Relaxed structures: Y3C2Br

Films of Y3C2Br with (11-20) faces were cut to different thicknesses. Each has the bulk's composition, and bare surfaces. Indices refer to the conventional cell of the ordered crystal (P-3m1). The in-plane lattice was held at the bulk's, and all atoms relaxed.

The (11-20) surface of Y3C2Br (P-3m1), 3.6 Å film, relaxed in LDA (GPAW):
12
Lattice="9.763 0 0 0 6.2478 0 0 0 14.8084" pbc="T T F"
Br 0 3.124 6.273
Y 2.053 0.297 6.568
Y 4.882 3.124 6.637
Y 7.71 5.951 6.568
C 6.466 1.409 7.208
C 3.297 4.839 7.208
C 3.297 1.715 7.6
C 6.466 4.533 7.6
Y 4.882 0 8.172
Y 7.71 2.827 8.24
Y 2.053 3.421 8.24
Br 0 0 8.535

The (11-20) surface of Y3C2Br (P-3m1), 5.4 Å film, relaxed in LDA (GPAW):
18
Lattice="9.763 0 0 0 6.2478 0 0 0 16.6167" pbc="T T F"
Br 0 3.124 6.298
Y 2.367 0.741 6.513
Y 7.396 5.507 6.513
Y 4.882 3.124 6.681
C 6.379 1.216 6.755
C 3.384 5.032 6.755
Br 0 0 8.308
Y 4.882 0 8.308
C 3.312 1.91 8.308
Y 7.689 2.241 8.308
Y 2.074 4.006 8.308
C 6.451 4.338 8.308
C 6.379 1.216 9.861
Y 4.882 3.124 9.936
C 3.384 5.032 9.861
Y 2.367 0.741 10.104
Y 7.396 5.507 10.104
Br 0 3.124 10.319

The (11-20) surface of Y3C2Br (P-3m1), 7.2 Å film, relaxed in LDA (GPAW):
24
Lattice="9.763 0 0 0 6.2478 0 0 0 18.4251" pbc="T T F"
Br 0 3.124 6.38
Y 2.325 0.722 6.496
Y 7.438 5.525 6.496
Y 4.882 3.124 6.722
C 6.377 1.18 6.898
C 3.386 5.068 6.898
Br 0 0 8.074
C 3.294 1.941 8.101
C 6.47 4.306 8.101
Y 4.882 0 8.32
Y 7.64 2.274 8.312
Y 2.123 3.974 8.312
Y 2.123 0.85 10.113
Y 4.882 3.124 10.105
Y 7.64 5.398 10.113
C 6.47 1.183 10.324
C 3.294 5.065 10.324
Br 0 3.124 10.351
C 3.386 1.944 11.527
C 6.377 4.304 11.527
Y 4.882 0 11.703
Y 7.438 2.401 11.929
Y 2.325 3.846 11.929
Br 0 0 12.046
